Relaxed structures from a DFT study of MoOCl4 adsorbed on Mo(321) precovered with 10.8 O per nm²

They can include metastable forms and reference structures, such as a clean host or a free molecule. Learned potentials proposed many of the starting structures, and made any amorphous part.

A slab (Cl4Mo67O13), relaxed in rev-vdW-DF2 with the first 30 atoms held:
84
Lattice="9.9571 0 0 -1.9914 11.1768 0 0 0 25" pbc="T T F"
Mo 0 0 6
Mo 7.966 1.863 6
Mo 5.974 3.726 6
Mo 3.983 5.588 6
Mo 1.991 7.451 6
Mo 0 9.314 6
Mo 2.987 0.532 6.841
Mo 0.996 2.395 6.841
Mo 8.961 4.258 6.841
Mo 6.97 6.121 6.841
Mo 4.978 7.983 6.841
Mo 2.987 9.846 6.841
Mo 5.974 1.065 7.683
Mo 3.983 2.927 7.683
Mo 1.991 4.79 7.683
Mo 0 6.653 7.683
Mo 7.966 8.516 7.683
Mo 5.974 10.379 7.683
Mo 8.961 1.597 8.525
Mo 6.97 3.46 8.525
Mo 4.978 5.322 8.525
Mo 2.987 7.185 8.525
Mo 0.996 9.048 8.525
Mo -0.996 10.911 8.525
Mo 3.983 0.266 9.366
Mo 1.991 2.129 9.366
Mo 0 3.992 9.366
Mo 7.966 5.854 9.366
Mo 5.974 7.717 9.366
Mo 3.983 9.58 9.366
Mo 6.954 0.813 10.203
Mo 4.981 2.667 10.204
Mo 3.007 4.532 10.19
Mo 0.986 6.396 10.172
Mo -1.011 8.264 10.184
Mo 6.961 10.117 10.178
Mo 3.982 6.922 11.039
Mo 0.004 1.323 11.058
Mo 7.981 3.178 11.059
Mo 5.989 5.048 11.064
Mo 1.979 8.795 11.055
Mo -0.004 10.641 11.066
Mo 4.94 0.048 11.947
Mo 2.986 1.887 11.933
Mo 0.98 3.74 11.865
Mo -0.979 5.616 11.891
Mo 6.946 7.484 11.921
Mo 4.943 9.338 11.913
Mo 7.99 0.476 12.718
Mo 2.05 6.135 12.665
Mo 0.038 7.958 12.722
Mo 7.987 9.794 12.744
Mo 6.009 2.428 12.817
Mo 4.027 4.217 12.773
Mo 6.964 4.906 13.537
Mo 0.973 1.181 13.646
Mo 4.939 6.755 13.604
Mo 2.985 8.679 13.623
Mo 0.953 10.505 13.647
Mo 8.894 3.013 13.654
O 7.296 1.601 14.223
O 3.134 5.361 14.22
O 1.252 7.185 14.232
O 7.261 10.966 14.221
Mo 1.691 3.814 14.347
O -0.789 9.014 14.257
Mo 5.822 0.029 14.549
Mo 3.77 1.929 14.536
Mo -0.146 5.725 14.492
Mo 7.723 7.456 14.579
Mo 5.752 9.319 14.551
O 0.368 2.487 15.042
O 4.303 8.01 15.034
O 2.31 0.589 15.072
O 6.18 6.04 15.053
O 2.354 9.954 15.058
Mo 5.461 3.909 15.495
Cl 7.93 3.879 15.741
O -0.921 6.647 15.874
O 6.945 8.583 15.88
O 5.009 10.501 15.871
Cl 5.356 1.613 16.439
Cl 3.016 3.51 16.377
Cl 5.668 4.597 17.736

A slab (Cl4Mo67O13), relaxed in rev-vdW-DF2 with the first 30 atoms held:
84
Lattice="9.9571 0 0 -1.9914 11.1768 0 0 0 25" pbc="T T F"
Mo 0 0 6
Mo 7.966 1.863 6
Mo 5.974 3.726 6
Mo 3.983 5.588 6
Mo 1.991 7.451 6
Mo 0 9.314 6
Mo 2.987 0.532 6.841
Mo 0.996 2.395 6.841
Mo 8.961 4.258 6.841
Mo 6.97 6.121 6.841
Mo 4.978 7.983 6.841
Mo 2.987 9.846 6.841
Mo 5.974 1.065 7.683
Mo 3.983 2.927 7.683
Mo 1.991 4.79 7.683
Mo 0 6.653 7.683
Mo 7.966 8.516 7.683
Mo 5.974 10.379 7.683
Mo 8.961 1.597 8.525
Mo 6.97 3.46 8.525
Mo 4.978 5.322 8.525
Mo 2.987 7.185 8.525
Mo 0.996 9.048 8.525
Mo -0.996 10.911 8.525
Mo 3.983 0.266 9.366
Mo 1.991 2.129 9.366
Mo 0 3.992 9.366
Mo 7.966 5.854 9.366
Mo 5.974 7.717 9.366
Mo 3.983 9.58 9.366
Mo 6.958 0.818 10.203
Mo 4.982 2.667 10.208
Mo 3 4.53 10.203
Mo 0.983 6.395 10.184
Mo -1.005 8.264 10.172
Mo 6.962 10.119 10.169
Mo 3.971 6.909 11.043
Mo 0.011 1.332 11.059
Mo 7.982 3.186 11.06
Mo 5.985 5.045 11.069
Mo 1.992 8.784 11.056
Mo 0.009 10.642 11.057
Mo 4.956 0.043 11.942
Mo 2.996 1.886 11.935
Mo 0.987 3.737 11.896
Mo -0.981 5.625 11.897
Mo 6.949 7.48 11.887
Mo 4.954 9.332 11.901
Mo 8.002 0.482 12.708
Mo 1.992 6.102 12.724
Mo 0.011 7.978 12.724
Mo 8.014 9.822 12.704
Mo 6.016 2.435 12.818
Mo 4.02 4.22 12.786
Mo 6.979 4.942 13.546
Mo 1.001 1.176 13.638
Mo 4.91 6.72 13.592
Mo 2.989 8.666 13.621
Mo 0.977 10.512 13.635
Mo 8.926 3.038 13.655
O 7.317 1.609 14.209
O 3.161 5.384 14.249
O 7.235 10.909 14.217
O 1.203 7.224 14.254
O -0.845 9.02 14.257
Mo 5.763 9.307 14.41
Mo 5.833 0.029 14.526
Mo 1.71 3.8 14.464
Mo 7.721 7.459 14.522
Mo 3.796 1.931 14.559
Mo -0.153 5.762 14.606
O 0.359 2.433 15.046
O 4.35 8.012 15.014
O 2.33 0.579 15.068
O 6.193 6.089 15.051
O 2.377 9.953 15.051
Mo 5.497 3.878 15.505
Cl 7.958 3.909 15.734
O 5.078 10.441 15.777
O 0.891 4.92 15.879
O -1.11 6.84 15.903
Cl 5.442 1.568 16.426
Cl 3.163 3.43 16.413
Cl 5.753 4.56 17.752

A slab (Cl4Mo67O13), relaxed in rev-vdW-DF2 with the first 30 atoms held:
84
Lattice="9.9571 0 0 -1.9914 11.1768 0 0 0 25" pbc="T T F"
Mo 0 0 6
Mo 7.966 1.863 6
Mo 5.974 3.726 6
Mo 3.983 5.588 6
Mo 1.991 7.451 6
Mo 0 9.314 6
Mo 2.987 0.532 6.841
Mo 0.996 2.395 6.841
Mo 8.961 4.258 6.841
Mo 6.97 6.121 6.841
Mo 4.978 7.983 6.841
Mo 2.987 9.846 6.841
Mo 5.974 1.065 7.683
Mo 3.983 2.927 7.683
Mo 1.991 4.79 7.683
Mo 0 6.653 7.683
Mo 7.966 8.516 7.683
Mo 5.974 10.379 7.683
Mo 8.961 1.597 8.525
Mo 6.97 3.46 8.525
Mo 4.978 5.322 8.525
Mo 2.987 7.185 8.525
Mo 0.996 9.048 8.525
Mo -0.996 10.911 8.525
Mo 3.983 0.266 9.366
Mo 1.991 2.129 9.366
Mo 0 3.992 9.366
Mo 7.966 5.854 9.366
Mo 5.974 7.717 9.366
Mo 3.983 9.58 9.366
Mo 6.96 0.813 10.203
Mo 4.977 2.665 10.207
Mo 3.002 4.532 10.205
Mo 0.988 6.395 10.176
Mo -1.007 8.263 10.177
Mo 6.963 10.116 10.185
Mo 7.982 3.175 11.047
Mo 1.993 8.789 11.049
Mo 0.011 1.325 11.059
Mo 5.984 5.048 11.06
Mo 3.977 6.917 11.052
Mo 0.002 10.646 11.063
Mo 4.952 0.044 11.927
Mo 2.997 1.889 11.939
Mo 0.983 3.725 11.887
Mo -0.978 5.615 11.885
Mo 6.954 7.485 11.903
Mo 4.949 9.344 11.943
Mo 8.008 0.478 12.715
Mo 1.978 6.095 12.724
Mo 0.054 8.002 12.698
Mo 8.002 9.813 12.737
Mo 6.018 2.435 12.816
Mo 4.013 4.223 12.786
Mo 6.958 4.902 13.492
Mo 8.942 3.039 13.65
Mo 4.906 6.736 13.598
Mo 2.984 8.672 13.617
Mo 0.991 10.526 13.641
Mo 0.997 1.163 13.655
O 7.318 1.613 14.212
O 3.151 5.386 14.249
O 1.167 7.204 14.243
O 7.279 10.976 14.222
O -0.828 8.96 14.26
Mo 7.737 7.414 14.44
Mo 5.825 0.047 14.5
Mo 1.72 3.805 14.459
Mo -0.18 5.714 14.51
Mo 3.786 1.942 14.566
Mo 5.767 9.302 14.612
O 6.195 6.031 15.019
O 4.304 8.007 15.04
O 2.381 9.96 15.049
O 2.334 0.582 15.085
O 0.368 2.44 15.054
Mo 5.524 3.905 15.502
Cl 8.008 3.976 15.72
O 0.832 4.958 15.848
O 7.003 8.518 15.823
O 5.026 10.495 15.851
Cl 5.441 1.591 16.421
Cl 3.175 3.468 16.406
Cl 5.779 4.592 17.746

A slab (Cl4Mo67O13), relaxed in rev-vdW-DF2 with the first 30 atoms held:
84
Lattice="9.9571 0 0 -1.9914 11.1768 0 0 0 25" pbc="T T F"
Mo 0 0 6
Mo 7.966 1.863 6
Mo 5.974 3.726 6
Mo 3.983 5.588 6
Mo 1.991 7.451 6
Mo 0 9.314 6
Mo 2.987 0.532 6.841
Mo 0.996 2.395 6.841
Mo 8.961 4.258 6.841
Mo 6.97 6.121 6.841
Mo 4.978 7.983 6.841
Mo 2.987 9.846 6.841
Mo 5.974 1.065 7.683
Mo 3.983 2.927 7.683
Mo 1.991 4.79 7.683
Mo 0 6.653 7.683
Mo 7.966 8.516 7.683
Mo 5.974 10.379 7.683
Mo 8.961 1.597 8.525
Mo 6.97 3.46 8.525
Mo 4.978 5.322 8.525
Mo 2.987 7.185 8.525
Mo 0.996 9.048 8.525
Mo -0.996 10.911 8.525
Mo 3.983 0.266 9.366
Mo 1.991 2.129 9.366
Mo 0 3.992 9.366
Mo 7.966 5.854 9.366
Mo 5.974 7.717 9.366
Mo 3.983 9.58 9.366
Mo 6.957 0.824 10.197
Mo 4.993 2.662 10.204
Mo 3.012 4.522 10.198
Mo 0.992 6.387 10.168
Mo -1.009 8.256 10.185
Mo 6.969 10.114 10.173
Mo 2.007 8.784 11.024
Mo 0.012 10.653 11.041
Mo 0.002 1.338 11.053
Mo 7.965 3.191 11.09
Mo 6.007 5.055 11.103
Mo 4.012 6.906 11.073
Mo 4.958 0.033 11.903
Mo 2.983 1.876 11.932
Mo 0.962 3.713 11.894
Mo -0.954 5.605 11.898
Mo 4.967 9.333 11.899
Mo 6.963 7.481 11.983
Mo 8.027 0.501 12.685
Mo 3.96 4.16 12.714
Mo 1.994 6.094 12.665
Mo 0.081 8.017 12.672
Mo 8.004 9.839 12.711
Mo 6 2.439 12.847
Mo 0.959 1.186 13.645
Mo 6.954 4.907 13.6
Mo 2.946 8.622 13.592
Mo 0.966 10.506 13.62
Mo 8.915 3.036 13.747
Mo 4.911 6.739 13.673
O 7.187 1.442 14.229
O 3.174 5.354 14.156
O 1.293 7.264 14.195
O -0.658 9.155 14.244
O 7.201 10.93 14.218
Mo 3.8 11.113 14.349
Mo 1.73 3.794 14.445
Mo 3.735 1.882 14.55
Mo 5.71 9.285 14.473
Mo -0.088 5.812 14.574
Mo 7.914 7.736 14.593
O 2.356 9.892 15.021
O 2.276 0.55 15.058
O 0.407 2.446 15.088
O 5.54 5.43 15.056
O 8.012 5.888 15.107
O 4.284 8.041 15.07
Mo 5.512 3.616 15.676
O 0.957 5.046 15.836
O 6.995 8.714 15.865
Cl 7.917 3.337 16.022
Cl 5.274 1.113 16.432
Cl 3.157 3.363 16.427
Cl 5.73 3.988 17.993

A slab (Cl4Mo67O13), relaxed in rev-vdW-DF2 with the first 30 atoms held:
84
Lattice="9.9571 0 0 -1.9914 11.1768 0 0 0 25" pbc="T T F"
Mo 0 0 6
Mo 7.966 1.863 6
Mo 5.974 3.726 6
Mo 3.983 5.588 6
Mo 1.991 7.451 6
Mo 0 9.314 6
Mo 2.987 0.532 6.841
Mo 0.996 2.395 6.841
Mo 8.961 4.258 6.841
Mo 6.97 6.121 6.841
Mo 4.978 7.983 6.841
Mo 2.987 9.846 6.841
Mo 5.974 1.065 7.683
Mo 3.983 2.927 7.683
Mo 1.991 4.79 7.683
Mo 0 6.653 7.683
Mo 7.966 8.516 7.683
Mo 5.974 10.379 7.683
Mo 8.961 1.597 8.525
Mo 6.97 3.46 8.525
Mo 4.978 5.322 8.525
Mo 2.987 7.185 8.525
Mo 0.996 9.048 8.525
Mo -0.996 10.911 8.525
Mo 3.983 0.266 9.366
Mo 1.991 2.129 9.366
Mo 0 3.992 9.366
Mo 7.966 5.854 9.366
Mo 5.974 7.717 9.366
Mo 3.983 9.58 9.366
Mo 6.95 0.818 10.201
Mo 4.968 2.674 10.221
Mo 3.001 4.518 10.182
Mo 1 6.386 10.203
Mo -1.003 8.265 10.176
Mo 6.957 10.118 10.175
Mo 3.981 6.924 11.043
Mo 1.993 8.797 11.043
Mo 0.004 1.331 11.057
Mo 7.973 3.182 11.05
Mo 5.973 5.047 11.057
Mo 0.002 10.645 11.055
Mo 4.942 0.049 11.932
Mo 2.98 1.9 11.942
Mo 0.969 3.735 11.908
Mo -0.994 5.62 11.879
Mo 6.944 7.482 11.896
Mo 4.938 9.35 11.928
Mo 7.975 0.484 12.695
Mo 2.039 6.059 12.656
Mo 0.034 7.971 12.7
Mo 7.985 9.802 12.721
Mo 5.979 2.462 12.835
Mo 3.982 4.299 12.806
Mo 7.007 4.932 13.51
Mo 0.973 1.116 13.622
Mo 8.895 3.019 13.632
Mo 4.963 6.731 13.589
Mo 2.973 8.593 13.614
Mo 0.969 10.494 13.633
O 7.28 1.611 14.191
O 1.291 7.185 14.195
O -0.762 9.042 14.225
O 7.244 10.965 14.201
Mo 5.812 0.018 14.497
Mo 3.753 1.932 14.53
Mo 1.65 3.754 14.538
Mo -0.105 5.744 14.52
Mo 7.78 7.45 14.529
Mo 5.796 9.307 14.572
O 0.305 2.378 15.02
O 6.242 6.081 15.021
O 4.334 7.989 15.02
O 2.366 9.922 15.025
O 2.313 0.566 15.062
Mo 5.42 4.008 15.46
Cl 7.924 3.928 15.704
O 5.003 10.501 15.833
O 0.995 4.933 15.876
O -0.945 6.776 15.872
O 6.991 8.631 15.865
Cl 5.43 1.65 16.381
Cl 3.156 3.446 16.417
Cl 5.681 4.696 17.694

A slab (Mo66O12), relaxed in rev-vdW-DF2 with the first 30 atoms held:
78
Lattice="9.9571 0 0 -1.9914 11.1768 0 0 0 25" pbc="T T F"
Mo 0 0 6
Mo 7.966 1.863 6
Mo 5.974 3.726 6
Mo 3.983 5.588 6
Mo 1.991 7.451 6
Mo 0 9.314 6
Mo 2.987 0.532 6.841
Mo 0.996 2.395 6.841
Mo 8.961 4.258 6.841
Mo 6.97 6.121 6.841
Mo 4.978 7.983 6.841
Mo 2.987 9.846 6.841
Mo 5.974 1.065 7.683
Mo 3.983 2.927 7.683
Mo 1.991 4.79 7.683
Mo 0 6.653 7.683
Mo 7.966 8.516 7.683
Mo 5.974 10.379 7.683
Mo 8.961 1.597 8.525
Mo 6.97 3.46 8.525
Mo 4.978 5.322 8.525
Mo 2.987 7.185 8.525
Mo 0.996 9.048 8.525
Mo -0.996 10.911 8.525
Mo 3.983 0.266 9.366
Mo 1.991 2.129 9.366
Mo 0 3.992 9.366
Mo 7.966 5.854 9.366
Mo 5.974 7.717 9.366
Mo 3.983 9.58 9.366
Mo 6.959 0.812 10.211
Mo 4.988 2.66 10.189
Mo 2.993 4.526 10.211
Mo 1.002 6.388 10.2
Mo -0.994 8.257 10.184
Mo 6.965 10.134 10.177
Mo 5.985 5.054 11.046
Mo -0.007 1.323 11.072
Mo 7.977 3.181 11.079
Mo 3.992 6.915 11.086
Mo 2.012 8.798 11.077
Mo 0.015 10.63 11.052
Mo 6.968 7.508 11.85
Mo 4.988 0.056 11.943
Mo 2.965 1.859 11.902
Mo 0.962 3.738 11.937
Mo 8.939 5.631 11.916
Mo 4.995 9.331 11.912
Mo 4.036 4.171 12.712
Mo 2.007 6.094 12.746
Mo 0.062 7.959 12.747
Mo 8.02 9.828 12.724
Mo 7.998 0.505 12.761
Mo 6.001 2.454 12.809
Mo 6.948 4.983 13.473
Mo 0.872 1.16 13.623
Mo 4.936 6.655 13.574
Mo 2.975 8.67 13.637
Mo 0.918 10.477 13.633
Mo 8.858 3.127 13.702
O 3.261 5.28 14.236
O 1.421 7.359 14.212
O -0.646 9.162 14.222
Mo 3.697 1.72 14.309
O 7.258 1.678 14.276
O 7.207 10.883 14.263
Mo 1.787 3.71 14.418
Mo 7.783 7.335 14.402
Mo 5.782 9.258 14.391
Mo -0.195 5.541 14.542
Mo 5.797 0.047 14.551
O 0.313 2.464 15.033
O 4.392 7.953 14.997
O 2.252 0.597 15.068
O 2.336 9.962 15.05
O 0.982 4.814 15.801
O -1.143 6.693 15.81
O 4.982 10.464 15.767
